Relaxed structures: Ibam Ba2ZnAs2(110) on I-42d CuGaS2(101)

2 cells of Ba2ZnAs2(110) on 3 of CuGaS2(101), with [001] along [11-1]; the film is strained by −1.6% and −4.0% in the plane and +3.1% along its normal. The learned potential PET-MAD placed the film on the substrate, for up to three pairs of terminations. DFT then relaxed up to 6 Å on each side of the interface, with the rest of the substrate held and the rest of the film rigid, and the same atoms of each slab alone.

The interface (32 As, 32 Ba, 30 Cu, 30 Ga, 60 S and 16 Zn atoms), relaxed in r2SCAN+rVV10:
200
Lattice="-2.6528 5.8653 0 -13.2638 -5.8653 0 0 0 61.44" pbc="T T F"
S -14.59 -0.834 6.656
S -9.284 -0.834 6.656
S -3.979 -0.834 6.656
S -11.998 -3.13 7.643
S -9.345 2.735 7.643
S -4.04 2.735 7.643
Ga -13.644 0.771 7.781
Ga -8.339 0.771 7.781
Ga -3.034 0.771 7.781
Ga -10.619 -1.472 8.335
Ga -5.313 -1.472 8.335
Ga -2.661 4.394 8.335
S -11.863 0.371 9.064
S -6.557 0.371 9.064
S -1.252 0.371 9.064
Cu -13.165 -3.69 9.524
Cu -10.512 2.175 9.524
Cu -5.207 2.175 9.524
S -14.603 -1.992 10.165
S -9.297 -1.992 10.165
S -6.644 3.873 10.165
Cu -13.297 -0.219 10.746
Cu -7.991 -0.219 10.746
Cu -2.686 -0.22 10.746
S -11.937 -4.296 11.358
S -9.284 1.569 11.358
S -3.979 1.569 11.358
Ga -10.611 -2.533 11.947
Ga -7.958 3.332 11.947
Ga -2.653 3.332 11.947
S -11.94 -0.767 12.539
S -6.634 -0.767 12.539
S -3.982 5.098 12.539
Ga -13.264 -4.866 13.13
Ga -10.611 0.999 13.13
Ga -5.306 0.999 13.13
S -9.285 -3.099 13.724
S -6.632 2.767 13.724
S -1.326 2.767 13.724
Cu -13.264 -1.333 14.313
Cu -7.958 -1.333 14.313
Cu -5.306 4.532 14.313
S -14.588 0.433 14.905
S -9.282 0.433 14.905
S -3.977 0.433 14.905
Cu -10.611 -3.666 15.496
Cu -7.958 2.199 15.496
Cu -2.653 2.199 15.496
S -11.937 -1.901 16.086
S -6.632 -1.901 16.086
S -3.979 3.964 16.086
Ga -10.611 -0.134 16.679
Ga -5.306 -0.134 16.679
Ga -2.653 5.732 16.679
S -11.94 1.633 17.271
S -6.634 1.633 17.271
S -1.329 1.633 17.271
Ga -13.264 -2.466 17.862
Ga -7.958 -2.466 17.862
Ga -5.306 3.399 17.862
S -14.59 -0.699 18.456
S -9.285 -0.699 18.456
S -3.979 -0.699 18.456
Cu -13.264 1.066 19.045
Cu -7.958 1.066 19.045
Cu -2.653 1.066 19.045
S -11.935 -3.033 19.637
S -9.282 2.832 19.637
S -3.977 2.832 19.637
Cu -10.611 -1.267 20.228
Cu -5.306 -1.267 20.228
Cu -2.653 4.599 20.228
S -11.937 0.499 20.817
S -6.632 0.499 20.817
S -1.326 0.499 20.817
Ga -13.264 -3.599 21.411
Ga -10.611 2.266 21.411
Ga -5.306 2.266 21.411
S -14.593 -1.833 22.003
S -9.287 -1.833 22.003
S -6.634 4.032 22.003
Ga -13.264 -0.067 22.594
Ga -7.958 -0.067 22.594
Ga -2.653 -0.067 22.594
S -11.937 -4.165 23.188
S -9.285 1.701 23.188
S -3.979 1.701 23.188
Cu -10.611 -2.4 23.777
Cu -7.958 3.466 23.777
Cu -2.653 3.466 23.777
S -3.963 5.23 24.343
S -6.647 -0.651 24.358
S -11.877 -0.595 24.373
Cu -5.378 1.146 24.885
Cu -13.277 -4.735 24.973
Cu -10.519 1.149 25.097
S -14.574 -2.934 25.495
S -6.661 2.895 25.54
S -9.26 -2.938 25.584
Ga -13.223 -1.21 26.116
Ga -5.317 4.64 26.093
Ga -7.887 -1.224 26.192
S -4.009 0.537 26.568
S -14.467 0.635 26.656
S -9.128 0.602 26.901
Ga -2.697 2.31 27.211
Ga -10.556 -3.444 27.402
Ga -7.685 2.382 27.534
Cu -0.425 0.262 27.657
S -3.975 4.109 27.869
S -6.593 -1.808 28.018
S -11.999 -1.732 27.993
Cu -5.535 0.187 28.132
Cu -10.889 0.288 28.197
S -1.646 1.562 28.987
S -6.243 1.997 29.227
S -9.548 -4.132 29.288
Cu -13.38 -2.694 29.447
Cu -7.522 -3.313 29.68
Cu -4.953 3.905 29.998
Ba -7.956 -0.17 30.613
Ba -15.069 0.029 30.617
As -8.856 2.982 31.56
As -13.628 -2.776 31.75
Ba -3.768 1.395 31.752
As -4.426 4.659 32.196
Ba -11.815 1.615 32.488
As -9.89 -1.031 32.97
Zn -0.809 1.095 33.209
Zn -2.178 3.976 33.255
Zn -7.475 -1.699 33.424
Zn -8.766 1.18 33.434
As -6.327 0.521 33.86
As -14.451 0.353 34.071
Ba -6.989 3.727 34.239
Ba -12.427 -2.244 34.586
As -2.252 2.173 35.053
As -9.986 2.414 35.332
Ba -8.745 -0.596 36.123
Ba -3.439 5.269 36.123
Ba -12.738 1.145 36.871
Ba -4.78 1.145 36.871
As -11.407 -1.77 37.748
As -6.102 4.095 37.748
Ba -14.383 -3.103 38.55
Ba -9.077 2.763 38.55
As -15.037 0.098 39.009
As -7.078 0.098 39.009
Zn -11.358 -3.523 39.646
Zn -6.052 2.342 39.646
Zn -12.672 -0.58 39.664
Zn -4.714 -0.581 39.664
As -11.645 1.662 40.298
As -3.687 1.662 40.298
Ba -9.65 -1.003 40.759
Ba -4.345 4.862 40.759
As -12.628 -2.334 41.558
As -7.322 3.532 41.558
Ba -13.947 0.622 42.437
Ba -5.989 0.622 42.437
Ba -9.983 2.363 43.185
Ba -2.024 2.363 43.185
As -8.652 -0.552 44.062
As -3.346 5.313 44.062
Ba -11.627 -1.884 44.864
Ba -6.322 3.981 44.864
As -12.281 1.317 45.324
As -4.323 1.317 45.324
Zn -8.602 -2.305 45.96
Zn -9.916 0.638 45.978
Zn -1.958 0.638 45.978
Zn -3.296 3.56 45.96
As -14.195 -2.985 46.613
As -8.89 2.88 46.613
Ba -14.853 0.215 47.074
Ba -6.895 0.215 47.074
As -9.872 -1.115 47.873
As -4.566 4.75 47.873
Ba -11.192 1.841 48.752
Ba -3.233 1.841 48.752
Ba -12.533 -2.283 49.5
Ba -7.227 3.582 49.5
As -13.862 0.653 50.342
As -5.904 0.653 50.342
Ba -8.957 -0.713 51.247
Ba -3.651 5.152 51.247
As -9.592 2.518 51.65
As -1.633 2.518 51.65
Zn -12.511 -4.076 52.2
Zn -13.87 -1.075 52.197
Zn -5.912 -1.075 52.197
Zn -7.205 1.79 52.2
As -11.531 -1.828 52.907
As -6.226 4.037 52.907
Ba -12.213 1.393 53.349
Ba -4.255 1.393 53.349
As -15.117 0.084 54.113
As -7.159 0.084 54.113
Ba -13.752 -2.832 54.826
Ba -8.446 3.034 54.826

The strained slab of Ibam Ba2ZnAs2(110) alone (32 As, 32 Ba and 16 Zn atoms), relaxed in r2SCAN+rVV10:
80
Lattice="-2.6528 5.8653 0 -13.2638 -5.8653 0 0 0 38.4" pbc="T T F"
Ba -15.445 -0.02 7.205
Ba -7.486 -0.023 7.205
As -14.091 -2.941 7.902
As -8.784 2.924 7.902
Ba -11.701 1.609 8.679
Ba -3.745 1.61 8.676
As -9.736 -1.041 9.111
As -4.433 4.826 9.109
Zn -7.399 -1.786 9.808
Zn -8.755 1.203 9.804
Zn -0.801 1.204 9.804
Zn -2.096 4.08 9.808
As -14.314 0.485 10.366
As -6.354 0.484 10.367
Ba -12.33 -2.163 10.755
Ba -7.022 3.702 10.759
As -10.051 2.348 11.677
As -2.095 2.349 11.677
Ba -8.731 -0.579 12.514
Ba -3.426 5.286 12.514
Ba -12.725 1.162 13.262
Ba -4.767 1.162 13.262
As -11.394 -1.753 14.139
As -6.088 4.112 14.139
Ba -14.37 -3.085 14.941
Ba -9.064 2.78 14.941
As -15.023 0.116 15.4
As -7.065 0.116 15.4
Zn -11.344 -3.506 16.037
Zn -6.039 2.359 16.037
Zn -12.659 -0.563 16.055
Zn -4.7 -0.563 16.055
As -11.632 1.679 16.689
As -3.674 1.679 16.689
Ba -9.637 -0.986 17.15
Ba -4.332 4.88 17.15
As -12.614 -2.316 17.949
As -7.309 3.549 17.949
Ba -13.934 0.639 18.828
Ba -5.976 0.639 18.828
Ba -9.97 2.381 19.576
Ba -2.011 2.381 19.576
As -8.638 -0.534 20.453
As -3.333 5.331 20.453
Ba -11.614 -1.867 21.255
Ba -6.308 3.999 21.255
As -12.268 1.334 21.715
As -4.309 1.334 21.715
Zn -8.589 -2.288 22.351
Zn -9.903 0.655 22.369
Zn -1.945 0.655 22.369
Zn -3.283 3.578 22.351
As -14.182 -2.967 23.004
As -8.877 2.898 23.004
Ba -14.84 0.233 23.465
Ba -6.882 0.233 23.465
As -9.859 -1.098 24.264
As -4.553 4.768 24.264
Ba -11.178 1.858 25.143
Ba -3.22 1.858 25.143
Ba -12.519 -2.266 25.891
Ba -7.214 3.599 25.891
As -13.849 0.671 26.733
As -5.891 0.671 26.733
Ba -8.943 -0.695 27.638
Ba -3.638 5.17 27.638
As -9.579 2.535 28.041
As -1.62 2.535 28.041
Zn -12.497 -4.058 28.591
Zn -13.857 -1.057 28.588
Zn -5.899 -1.057 28.588
Zn -7.192 1.807 28.591
As -11.518 -1.811 29.298
As -6.213 4.055 29.298
Ba -12.2 1.41 29.74
Ba -4.241 1.41 29.74
As -15.104 0.101 30.505
As -7.146 0.101 30.505
Ba -13.738 -2.814 31.217
Ba -8.433 3.051 31.217

The interface (32 As, 32 Ba, 30 Cu, 30 Ga, 60 S and 16 Zn atoms), relaxed in r2SCAN+rVV10:
200
Lattice="-2.6528 5.8653 0 -13.2638 -5.8653 0 0 0 61.44" pbc="T T F"
S -12.258 1.563 6.612
S -6.952 1.563 6.612
S -1.647 1.563 6.612
Cu -13.337 -5.598 7.167
Cu -10.684 0.267 7.167
Cu -5.378 0.267 7.167
Cu -13.569 -3.011 7.819
Cu -8.263 -3.011 7.819
Cu -5.611 2.854 7.819
S -14.495 -0.915 8.118
S -9.19 -0.915 8.118
S -3.884 -0.915 8.118
Ga -13.179 0.956 8.57
Ga -7.873 0.956 8.57
Ga -2.568 0.956 8.57
S -11.903 -3.18 9.275
S -9.251 2.685 9.275
S -3.945 2.685 9.275
Ga -10.619 -1.379 9.864
Ga -5.313 -1.379 9.864
Ga -2.66 4.486 9.864
S -11.946 0.38 10.449
S -6.64 0.38 10.449
S -1.335 0.38 10.449
Cu -13.263 -3.727 11.026
Cu -10.61 2.138 11.026
Cu -5.305 2.138 11.026
S -14.588 -1.967 11.626
S -9.282 -1.967 11.626
S -6.629 3.899 11.626
Cu -13.264 -0.2 12.217
Cu -7.958 -0.2 12.217
Cu -2.653 -0.2 12.217
S -11.937 -4.301 12.806
S -9.285 1.565 12.806
S -3.979 1.565 12.806
Ga -10.611 -2.533 13.4
Ga -7.958 3.332 13.4
Ga -2.653 3.332 13.4
S -11.94 -0.767 13.992
S -6.634 -0.767 13.992
S -3.982 5.098 13.992
Ga -13.264 -4.866 14.583
Ga -10.611 0.999 14.583
Ga -5.306 0.999 14.583
S -9.285 -3.099 15.177
S -6.632 2.767 15.177
S -1.326 2.767 15.177
Cu -13.264 -1.333 15.766
Cu -7.958 -1.333 15.766
Cu -5.306 4.532 15.766
S -14.588 0.433 16.358
S -9.282 0.433 16.358
S -3.977 0.433 16.358
Cu -10.611 -3.666 16.949
Cu -7.958 2.199 16.949
Cu -2.653 2.199 16.949
S -11.937 -1.901 17.538
S -6.632 -1.901 17.538
S -3.979 3.964 17.538
Ga -10.611 -0.134 18.132
Ga -5.306 -0.134 18.132
Ga -2.653 5.732 18.132
S -11.94 1.633 18.723
S -6.634 1.633 18.723
S -1.329 1.633 18.723
Ga -13.264 -2.466 19.315
Ga -7.958 -2.466 19.315
Ga -5.306 3.399 19.315
S -14.59 -0.699 19.909
S -9.285 -0.699 19.909
S -3.979 -0.699 19.909
Cu -13.264 1.066 20.498
Cu -7.958 1.066 20.498
Cu -2.653 1.066 20.498
S -11.935 -3.033 21.089
S -9.282 2.832 21.089
S -3.977 2.832 21.089
Cu -10.611 -1.267 21.681
Cu -5.306 -1.267 21.681
Cu -2.653 4.599 21.681
S -11.937 0.499 22.27
S -6.632 0.499 22.27
S -1.326 0.499 22.27
Ga -13.264 -3.599 22.864
Ga -10.611 2.266 22.864
Ga -5.306 2.266 22.864
S -14.593 -1.833 23.455
S -9.287 -1.833 23.455
S -6.634 4.032 23.455
Ga -13.259 -0.052 24.011
Ga -2.666 -0.074 24.003
Ga -7.951 -0.065 24.081
S -11.905 -4.14 24.601
S -9.269 1.722 24.644
S -3.969 1.699 24.645
Cu -10.495 -2.468 25.318
Cu -7.952 3.48 25.266
Cu -2.618 3.439 25.371
S -11.76 -0.572 25.632
S -3.996 5.266 25.783
S -6.626 -0.627 25.852
Cu -13.284 -4.714 26.301
Cu -10.491 1.204 26.533
Cu -5.337 1.219 26.461
S -14.379 -2.87 27.06
S -6.676 2.934 27.081
S -9.342 -3.067 27.174
Ga -13.045 -0.864 27.399
Ga -2.746 -1.112 27.516
Ga -7.948 -1.318 27.651
Ga -3.223 2.643 27.795
S -11.95 -5.23 28.038
S -9.101 0.548 28.234
S -4.013 0.602 28.252
Ga -10.824 -3.473 29.123
S -11.702 -1.328 29.141
Ga -7.761 2.215 29.11
S -4.091 4.104 29.267
S -6.794 -2.074 29.41
Ba -14.411 -1.485 30.32
Ba -4.764 -0.627 31.119
Ba -10.364 1.072 31.229
As -6.759 1.897 31.356
As -11.265 -4.028 31.505
Ba -0.963 0.586 32.683
As -7.205 -2.037 32.965
As -1.735 3.747 33.208
Zn -12.493 -2.52 33.305
Zn -13.68 0.095 33.361
Zn -7.361 0.262 33.355
Zn -7.614 3.094 33.468
As -11.38 -0.418 34.039
As -3.52 -0.615 34.097
Ba -4.452 2.551 34.467
Ba -9.583 -3.072 34.637
As -12.446 -4.416 35.197
As -7.305 1.495 35.439
Ba -13.888 -1.455 36.195
Ba -5.93 -1.455 36.195
Ba -9.923 0.286 36.944
Ba -1.965 0.286 36.944
As -8.592 -2.629 37.821
As -3.287 3.236 37.821
Ba -11.568 -3.961 38.622
Ba -6.262 1.904 38.622
As -12.222 -0.76 39.082
As -4.263 -0.76 39.082
Zn -9.857 -1.439 39.736
Zn -11.195 1.483 39.718
Zn -3.237 1.483 39.718
Zn -4.551 4.426 39.736
As -8.83 0.803 40.371
As -0.872 0.803 40.371
Ba -14.794 -1.862 40.832
Ba -6.835 -1.862 40.832
As -9.813 -3.193 41.631
As -4.507 2.673 41.631
Ba -11.132 -0.237 42.51
Ba -3.174 -0.237 42.51
Ba -12.473 -4.361 43.258
Ba -7.168 1.504 43.258
As -13.795 -1.411 44.135
As -5.837 -1.411 44.135
Ba -8.812 -2.743 44.936
Ba -3.507 3.122 44.936
As -9.466 0.458 45.396
As -1.508 0.458 45.396
Zn -13.745 -3.164 46.032
Zn -8.44 2.701 46.032
Zn -15.06 -0.221 46.051
Zn -7.101 -0.221 46.051
As -11.38 -3.844 46.685
As -6.075 2.022 46.685
Ba -12.038 -0.644 47.146
Ba -4.08 -0.643 47.146
As -15.015 -1.974 47.945
As -7.057 -1.974 47.945
Ba -13.682 -4.884 48.824
Ba -8.377 0.982 48.824
Ba -9.718 -3.142 49.572
Ba -4.412 2.723 49.572
As -11.047 -0.206 50.414
As -3.089 -0.206 50.414
Ba -14.1 -1.572 51.32
Ba -6.141 -1.572 51.32
As -12.082 -4.206 51.722
As -6.777 1.659 51.722
Zn -11.055 -1.933 52.27
Zn -12.348 0.931 52.272
Zn -4.39 0.931 52.272
Zn -5.75 3.932 52.27
As -8.716 -2.687 52.979
As -3.411 3.178 52.979
Ba -9.398 0.534 53.422
Ba -1.44 0.534 53.422
As -12.302 -0.775 54.186
As -4.344 -0.775 54.186
Ba -10.937 -3.69 54.898
Ba -5.631 2.175 54.898
